Relaxed structures from a DFT study of atomic H adsorbed on Al/Sc-terminated Al3Sc(111) precovered with 8.6 Cl per nm²

They can include metastable forms and reference structures, such as a clean host or a free molecule. Learned potentials proposed many of the starting structures, and made any amorphous part.

A slab (Al48Cl10HSc16), relaxed in rev-vdW-DF2 with the first 32 atoms held:
75
Lattice="11.5808 0 0 -5.7904 10.0292 0 0 0 22.5" pbc="T T F"
Sc 0 0 6
Al 2.895 0 6
Sc 5.79 0 6
Al 8.686 0 6
Al -1.448 2.507 6
Al 1.448 2.507 6
Al 4.343 2.507 6
Al 7.238 2.507 6
Sc -2.895 5.015 6
Al 0 5.015 6
Sc 2.895 5.015 6
Al 5.79 5.015 6
Al -4.343 7.522 6
Al -1.448 7.522 6
Al 1.448 7.522 6
Al 4.343 7.522 6
Al 1.448 0.836 8.364
Al 4.343 0.836 8.364
Al 7.238 0.836 8.364
Al 10.133 0.836 8.364
Sc 0 3.343 8.364
Al 2.895 3.343 8.364
Sc 5.79 3.343 8.364
Al 8.686 3.343 8.364
Al -1.448 5.85 8.364
Al 1.448 5.85 8.364
Al 4.343 5.85 8.364
Al 7.238 5.85 8.364
Sc -2.895 8.358 8.364
Al 0 8.358 8.364
Sc 2.895 8.358 8.364
Al 5.79 8.358 8.364
Al 0.001 1.678 10.745
Sc 2.929 1.682 10.687
Sc 8.692 1.67 10.749
Al -1.496 4.183 10.689
Al 1.464 4.213 10.736
Al 4.292 4.206 10.732
Al 7.244 4.206 10.748
Al -2.892 6.673 10.72
Al -4.368 9.226 10.744
Al 1.408 9.181 10.744
Al 4.382 9.237 10.664
Al 5.833 1.637 10.752
Sc -0.026 6.653 10.796
Al 2.901 6.675 10.784
Sc 5.779 6.706 10.788
Al -1.42 9.225 10.754
Al 1.383 2.487 12.899
Al 2.932 9.914 12.903
Al 2.87 0.012 13.032
Al 4.381 2.577 12.971
Al 5.792 4.948 13.01
Al -1.553 7.544 13.002
Al -4.341 7.645 13.013
Al 1.428 7.558 13.036
Al 7.235 2.517 13.058
Al -0.043 4.864 13.114
Al 4.239 7.579 13.089
Sc 11.541 0.06 13.182
Al -1.496 2.591 13.163
Sc 8.644 5.049 13.188
Sc 5.802 0.011 13.291
Sc 2.85 4.995 13.292
H 1.461 1.137 13.987
Cl 3.603 3.183 15.027
Cl 6.857 4.97 15.049
Cl -1.914 6.521 15.036
Cl 10.356 1.361 15.114
Cl 6.879 1.587 15.098
Cl 0.962 5.004 15.139
Cl 3.913 6.544 15.087
Cl 0.964 8.365 15.092
Cl 6.56 8.49 15.054
Cl -1.923 9.991 15.072

A slab (Al48Cl10HSc16), relaxed in rev-vdW-DF2 with the first 32 atoms held:
75
Lattice="11.5808 0 0 -5.7904 10.0292 0 0 0 22.5" pbc="T T F"
Sc 0 0 6
Al 2.895 0 6
Sc 5.79 0 6
Al 8.686 0 6
Al -1.448 2.507 6
Al 1.448 2.507 6
Al 4.343 2.507 6
Al 7.238 2.507 6
Sc -2.895 5.015 6
Al 0 5.015 6
Sc 2.895 5.015 6
Al 5.79 5.015 6
Al -4.343 7.522 6
Al -1.448 7.522 6
Al 1.448 7.522 6
Al 4.343 7.522 6
Al 1.448 0.836 8.364
Al 4.343 0.836 8.364
Al 7.238 0.836 8.364
Al 10.133 0.836 8.364
Sc 0 3.343 8.364
Al 2.895 3.343 8.364
Sc 5.79 3.343 8.364
Al 8.686 3.343 8.364
Al -1.448 5.85 8.364
Al 1.448 5.85 8.364
Al 4.343 5.85 8.364
Al 7.238 5.85 8.364
Sc -2.895 8.358 8.364
Al 0 8.358 8.364
Sc 2.895 8.358 8.364
Al 5.79 8.358 8.364
Al 5.809 1.641 10.74
Al 0.023 1.671 10.734
Al 1.455 4.216 10.681
Al 4.301 4.182 10.69
Al -2.882 6.642 10.726
Sc -0.012 6.705 10.72
Al 2.898 6.667 10.729
Al -4.379 9.209 10.731
Al 4.369 9.246 10.719
Al -1.428 9.252 10.732
Sc 2.884 1.694 10.754
Sc 8.681 1.678 10.773
Al -1.45 4.191 10.779
Al 7.261 4.216 10.752
Sc 5.776 6.688 10.76
Al 1.406 9.197 10.754
Al 7.152 2.515 13.006
Al -1.422 2.572 13.04
Al 4.36 2.593 12.983
Al 5.817 4.941 13.007
Al 0.106 4.971 12.987
Al 1.428 7.508 13.049
Al 4.235 7.523 12.98
Al -4.322 7.6 12.995
Al -1.552 7.55 12.961
Al 2.931 9.949 13.012
Al -2.88 10.012 13.015
Al 1.352 2.524 13.074
Sc 2.883 5.009 13.139
Sc 0.003 0.041 13.175
Sc 5.772 0.002 13.277
Sc -2.879 5.025 13.269
H 1.045 1.372 14.278
Cl 9.748 0.169 15.037
Cl 3.242 3.258 14.985
Cl 3.778 6.531 15.011
Cl -1.718 6.571 15.011
Cl 6.671 8.444 15.023
Cl 3.836 0.023 15.079
Cl 6.703 1.686 15.067
Cl -1.914 3.379 15.088
Cl 6.797 5.119 15.055
Cl 0.962 8.387 15.082

A slab (Al48Cl10HSc16), relaxed in rev-vdW-DF2 with the first 32 atoms held:
75
Lattice="11.5808 0 0 -5.7904 10.0292 0 0 0 22.5" pbc="T T F"
Sc 0 0 6
Al 2.895 0 6
Sc 5.79 0 6
Al 8.686 0 6
Al -1.448 2.507 6
Al 1.448 2.507 6
Al 4.343 2.507 6
Al 7.238 2.507 6
Sc -2.895 5.015 6
Al 0 5.015 6
Sc 2.895 5.015 6
Al 5.79 5.015 6
Al -4.343 7.522 6
Al -1.448 7.522 6
Al 1.448 7.522 6
Al 4.343 7.522 6
Al 1.448 0.836 8.364
Al 4.343 0.836 8.364
Al 7.238 0.836 8.364
Al 10.133 0.836 8.364
Sc 0 3.343 8.364
Al 2.895 3.343 8.364
Sc 5.79 3.343 8.364
Al 8.686 3.343 8.364
Al -1.448 5.85 8.364
Al 1.448 5.85 8.364
Al 4.343 5.85 8.364
Al 7.238 5.85 8.364
Sc -2.895 8.358 8.364
Al 0 8.358 8.364
Sc 2.895 8.358 8.364
Al 5.79 8.358 8.364
Al -0.032 1.632 10.681
Al 5.754 1.629 10.741
Sc 8.662 1.676 10.726
Al 1.446 4.162 10.748
Al 4.3 4.213 10.729
Al 7.282 4.187 10.723
Al -2.918 6.638 10.737
Al 2.86 6.646 10.711
Sc -0.013 6.689 10.737
Al -4.358 9.217 10.709
Al -1.403 9.198 10.731
Al 1.432 9.229 10.748
Al 4.356 9.19 10.741
Sc 2.87 1.677 10.782
Al -1.463 4.176 10.771
Sc 5.783 6.69 10.76
Al -1.349 2.43 12.985
Al 4.405 2.505 13.021
Al 7.173 2.588 12.982
Al 5.729 4.943 13.005
Al -0.042 4.993 13.014
Al -4.253 7.508 12.985
Al 1.54 7.491 12.982
Al -1.482 7.592 12.983
Al 4.295 7.582 13.009
Al -2.93 9.964 12.994
Al 8.7 0.022 13.053
Al 1.343 2.551 13.077
Sc 2.853 5.036 13.183
Sc -5.78 10.01 13.165
Sc -2.886 4.999 13.269
Sc 0.03 10.023 13.272
H 1.745 6.385 14.25
Cl 1.798 0.192 15.021
Cl 7.946 3.246 15.03
Cl 4.671 5.277 15.017
Cl -0.799 8.299 15.038
Cl 4.848 8.538 15.033
Cl 7.73 0.006 15.091
Cl 4.821 1.639 15.075
Cl 1.97 3.48 15.063
Cl -0.95 5.061 15.071
Cl 7.686 6.637 15.053

A slab (Al48Cl10HSc16), relaxed in rev-vdW-DF2 with the first 32 atoms held:
75
Lattice="11.5808 0 0 -5.7904 10.0292 0 0 0 22.5" pbc="T T F"
Sc 0 0 6
Al 2.895 0 6
Sc 5.79 0 6
Al 8.686 0 6
Al -1.448 2.507 6
Al 1.448 2.507 6
Al 4.343 2.507 6
Al 7.238 2.507 6
Sc -2.895 5.015 6
Al 0 5.015 6
Sc 2.895 5.015 6
Al 5.79 5.015 6
Al -4.343 7.522 6
Al -1.448 7.522 6
Al 1.448 7.522 6
Al 4.343 7.522 6
Al 1.448 0.836 8.364
Al 4.343 0.836 8.364
Al 7.238 0.836 8.364
Al 10.133 0.836 8.364
Sc 0 3.343 8.364
Al 2.895 3.343 8.364
Sc 5.79 3.343 8.364
Al 8.686 3.343 8.364
Al -1.448 5.85 8.364
Al 1.448 5.85 8.364
Al 4.343 5.85 8.364
Al 7.238 5.85 8.364
Sc -2.895 8.358 8.364
Al 0 8.358 8.364
Sc 2.895 8.358 8.364
Al 5.79 8.358 8.364
Al 5.809 1.641 10.742
Al 0.023 1.671 10.733
Al 1.455 4.216 10.681
Al 4.301 4.182 10.691
Al -2.882 6.642 10.726
Sc -0.011 6.704 10.72
Al 2.898 6.667 10.729
Al -4.378 9.208 10.731
Al 4.37 9.246 10.719
Al -1.427 9.252 10.733
Sc 2.884 1.694 10.755
Sc 8.681 1.678 10.773
Al -1.449 4.191 10.779
Al 7.262 4.216 10.752
Sc 5.776 6.687 10.76
Al 1.406 9.196 10.754
Al 7.152 2.515 13.006
Al -1.423 2.571 13.041
Al 4.358 2.593 12.987
Al 5.817 4.941 13.007
Al 0.107 4.97 12.988
Al -1.552 7.55 12.96
Al 1.428 7.507 13.049
Al 4.235 7.523 12.979
Al -4.321 7.599 12.995
Al 2.932 9.948 13.012
Al -2.879 10.011 13.015
Al 1.353 2.524 13.073
Sc 2.884 5.009 13.138
Sc 0.004 0.041 13.176
Sc 5.773 0.002 13.278
Sc -2.878 5.025 13.268
H 1.032 1.38 14.281
Cl 9.75 0.169 15.037
Cl 3.237 3.259 14.986
Cl 3.779 6.532 15.011
Cl -1.718 6.573 15.01
Cl 6.673 8.446 15.021
Cl 3.835 0.024 15.079
Cl 6.703 1.686 15.067
Cl -1.91 3.382 15.089
Cl 6.798 5.119 15.055
Cl 0.962 8.387 15.082
